Relaxed structures from a DFT study of these cases:
- pseudomorphic V on Nb(100)
- V (Im-3m)

They can include metastable forms and reference structures, such as a clean host or a free molecule. Learned potentials proposed many of the starting structures, and made any amorphous part.

Whole layers (Nb10V, net moment 1.9 μB), relaxed in r2SCAN+rVV10 with the first 2 atoms held:
11
Lattice="3.2937 0 0 0 3.2937 0 0 0 36.8" pbc="T T F"
Nb 0 0 2
Nb 1.647 1.647 3.647
Nb 0 0 5.244
Nb 1.647 1.647 6.949
Nb 3.293 3.293 8.576
Nb 1.646 1.646 10.219
Nb 3.293 3.293 11.883
Nb 1.646 1.646 13.521
Nb 3.293 3.293 15.148
Nb 1.647 1.647 16.824
V 0 0 18.192

Whole layers (Nb10V), relaxed in PBEsol with the first 2 atoms held:
11
Lattice="3.2714 0 0 0 3.2714 0 0 0 36.5509" pbc="T T F"
Nb 0 0 1.986
Nb 1.636 1.636 3.622
Nb 0 0 5.206
Nb 1.637 1.637 6.905
Nb 0.001 0.001 8.51
Nb 1.637 1.637 10.146
Nb 0.001 0.001 11.809
Nb 1.637 1.637 13.399
Nb 0.002 0.002 15.05
Nb 1.637 1.637 16.717
V 0.002 0.002 17.95

Whole layers (Nb10V), relaxed in rev-vdW-DF2 with the first 2 atoms held:
11
Lattice="3.2925 0 0 0 3.2925 0 0 0 36.7867" pbc="T T F"
Nb 0 0 1.999
Nb 1.646 1.646 3.646
Nb 3.291 3.291 5.243
Nb 1.641 1.641 6.95
Nb 3.283 3.283 8.567
Nb 1.633 1.633 10.214
Nb 3.278 3.278 11.886
Nb 1.632 1.632 13.488
Nb 3.278 3.278 15.147
Nb 1.631 1.631 16.826
V 3.277 3.277 18.068

Whole layers (Nb10V), relaxed in RPBE with the first 2 atoms held:
11
Lattice="3.3291 0 0 0 3.3291 0 0 0 37.1956" pbc="T T F"
Nb 0 0 2.022
Nb 1.665 1.665 3.686
Nb 0 0 5.298
Nb 1.664 1.664 7.025
Nb 0 0 8.659
Nb 1.664 1.664 10.324
Nb 0 0 12.016
Nb 1.665 1.665 13.636
Nb 0 0 15.315
Nb 1.665 1.665 17.012
V 0 0 18.268

Whole layers (Nb10V2, net moment 0.5 μB), relaxed in r2SCAN+rVV10 with the first 2 atoms held:
12
Lattice="3.2937 0 0 0 3.2937 0 0 0 36.8" pbc="T T F"
Nb 0 0 2
Nb 1.647 1.647 3.647
Nb 0 0 5.244
Nb 1.648 1.648 6.949
Nb 0.002 0.002 8.577
Nb 1.651 1.651 10.22
Nb 0.007 0.007 11.883
Nb 1.656 1.656 13.538
Nb 0.01 0.01 15.164
Nb 1.657 1.657 16.816
V 0.01 0.01 18.355
V 1.657 1.657 19.539

Whole layers (Nb10V2), relaxed in PBEsol with the first 2 atoms held:
12
Lattice="3.2714 0 0 0 3.2714 0 0 0 36.5509" pbc="T T F"
Nb 0 0 1.986
Nb 1.636 1.636 3.622
Nb 0 0 5.208
Nb 1.636 1.636 6.902
Nb 0.001 0.001 8.522
Nb 1.637 1.637 10.154
Nb 0.002 0.002 11.806
Nb 1.638 1.638 13.451
Nb 0.002 0.002 15.053
Nb 1.638 1.638 16.691
V 0.003 0.003 18.262
V 1.638 1.638 19.372

Whole layers (Nb10V2, net moment 0.2 μB), relaxed in rev-vdW-DF2 with the first 2 atoms held:
12
Lattice="3.2925 0 0 0 3.2925 0 0 0 36.7867" pbc="T T F"
Nb 0 0 1.999
Nb 1.646 1.646 3.646
Nb 0 0 5.245
Nb 1.649 1.649 6.948
Nb 0.006 0.006 8.579
Nb 1.655 1.655 10.223
Nb 0.013 0.013 11.884
Nb 1.661 1.661 13.54
Nb 0.017 0.017 15.155
Nb 1.664 1.664 16.802
V 0.018 0.018 18.376
V 1.664 1.664 19.497

Whole layers (Nb10V2, net moment 0.4 μB), relaxed in RPBE with the first 2 atoms held:
12
Lattice="3.3291 0 0 0 3.3291 0 0 0 37.1956" pbc="T T F"
Nb 0 0 2.022
Nb 1.665 1.665 3.686
Nb 0 0 5.3
Nb 1.665 1.665 7.021
Nb 0.001 0.001 8.667
Nb 1.666 1.666 10.328
Nb 0.002 0.002 12.007
Nb 1.667 1.667 13.679
Nb 0.003 0.003 15.319
Nb 1.668 1.668 16.98
V 0.004 0.004 18.563
V 1.668 1.668 19.723

Whole layers (Nb10V3, net moment 0.9 μB), relaxed in r2SCAN+rVV10 with the first 2 atoms held:
13
Lattice="3.2937 0 0 0 3.2937 0 0 0 36.8" pbc="T T F"
Nb 0 0 2
Nb 1.647 1.647 3.647
Nb 0 0 5.245
Nb 1.645 1.645 6.949
Nb 3.288 3.288 8.576
Nb 1.636 1.636 10.221
Nb 3.276 3.276 11.882
Nb 1.624 1.624 13.526
Nb 3.267 3.267 15.172
Nb 1.618 1.618 16.807
V 3.264 3.264 18.303
V 1.616 1.616 19.67
V 3.263 3.263 20.835

Whole layers (Nb10V3), relaxed in PBEsol with the first 2 atoms held:
13
Lattice="3.2714 0 0 0 3.2714 0 0 0 36.5509" pbc="T T F"
Nb 0 0 1.986
Nb 1.636 1.636 3.622
Nb 0 0 5.21
Nb 1.635 1.635 6.902
Nb 3.27 3.27 8.514
Nb 1.633 1.633 10.154
Nb 3.267 3.267 11.797
Nb 1.63 1.63 13.428
Nb 3.264 3.264 15.066
Nb 1.627 1.627 16.681
V 3.261 3.261 18.163
V 1.624 1.624 19.573
V 3.259 3.259 20.62

Whole layers (Nb10V3, net moment 0.3 μB), relaxed in rev-vdW-DF2 with the first 2 atoms held:
13
Lattice="3.2925 0 0 0 3.2925 0 0 0 36.7867" pbc="T T F"
Nb 0 0 1.999
Nb 1.646 1.646 3.646
Nb 0 0 5.247
Nb 1.646 1.646 6.947
Nb 3.291 3.291 8.57
Nb 1.643 1.643 10.221
Nb 3.286 3.286 11.875
Nb 1.637 1.637 13.516
Nb 3.28 3.28 15.163
Nb 1.631 1.631 16.791
V 3.274 3.274 18.28
V 1.624 1.624 19.693
V 3.269 3.269 20.746

Whole layers (Nb10V3, net moment 0.7 μB), relaxed in RPBE with the first 2 atoms held:
13
Lattice="3.3291 0 0 0 3.3291 0 0 0 37.1956" pbc="T T F"
Nb 0 0 2.022
Nb 1.665 1.665 3.686
Nb 0.001 0.001 5.301
Nb 1.667 1.667 7.021
Nb 0.004 0.004 8.663
Nb 1.669 1.669 10.329
Nb 0.005 0.005 12.005
Nb 1.669 1.669 13.666
Nb 0.003 0.003 15.332
Nb 1.666 1.666 16.982
V 0 0 18.495
V 1.663 1.663 19.915
V 3.327 3.327 21.029

Whole layers (Nb10V), relaxed in r2SCAN+rVV10 with the first 2 atoms held:
11
Lattice="3.2937 0 0 0 3.2937 0 0 0 36.8" pbc="T T F"
Nb 0 0 2
Nb 1.647 1.647 3.647
Nb 0 0 5.241
Nb 1.646 1.646 6.953
Nb 3.293 3.293 8.569
Nb 1.646 1.646 10.217
Nb 3.292 3.292 11.894
Nb 1.645 1.645 13.491
Nb 3.291 3.291 15.17
V 1.644 1.644 16.732
Nb 3.29 3.29 18.035

Whole layers (Nb10V), relaxed in PBEsol with the first 2 atoms held:
11
Lattice="3.2714 0 0 0 3.2714 0 0 0 36.5509" pbc="T T F"
Nb 0 0 1.986
Nb 1.636 1.636 3.622
Nb 0.001 0.001 5.205
Nb 1.638 1.638 6.906
Nb 0.004 0.004 8.511
Nb 1.64 1.64 10.147
Nb 0.005 0.005 11.812
Nb 1.641 1.641 13.397
Nb 0.006 0.006 15.058
V 1.641 1.641 16.614
Nb 0.005 0.005 17.909

Whole layers (Nb10V), relaxed in rev-vdW-DF2 with the first 2 atoms held:
11
Lattice="3.2925 0 0 0 3.2925 0 0 0 36.7867" pbc="T T F"
Nb 0 0 1.999
Nb 1.646 1.646 3.646
Nb 0.001 0.001 5.241
Nb 1.649 1.649 6.951
Nb 0.003 0.003 8.566
Nb 1.65 1.65 10.213
Nb 0.005 0.005 11.887
Nb 1.651 1.651 13.484
Nb 0.005 0.005 15.155
V 1.65 1.65 16.718
Nb 0.003 0.003 18.022

Whole layers (Nb10V), relaxed in RPBE with the first 2 atoms held:
11
Lattice="3.3291 0 0 0 3.3291 0 0 0 37.1956" pbc="T T F"
Nb 0 0 2.022
Nb 1.665 1.665 3.686
Nb 0 0 5.297
Nb 1.665 1.665 7.025
Nb 0 0 8.658
Nb 1.665 1.665 10.323
Nb 0 0 12.016
Nb 1.664 1.664 13.632
Nb 3.329 3.329 15.323
V 1.664 1.664 16.907
Nb 3.328 3.328 18.22
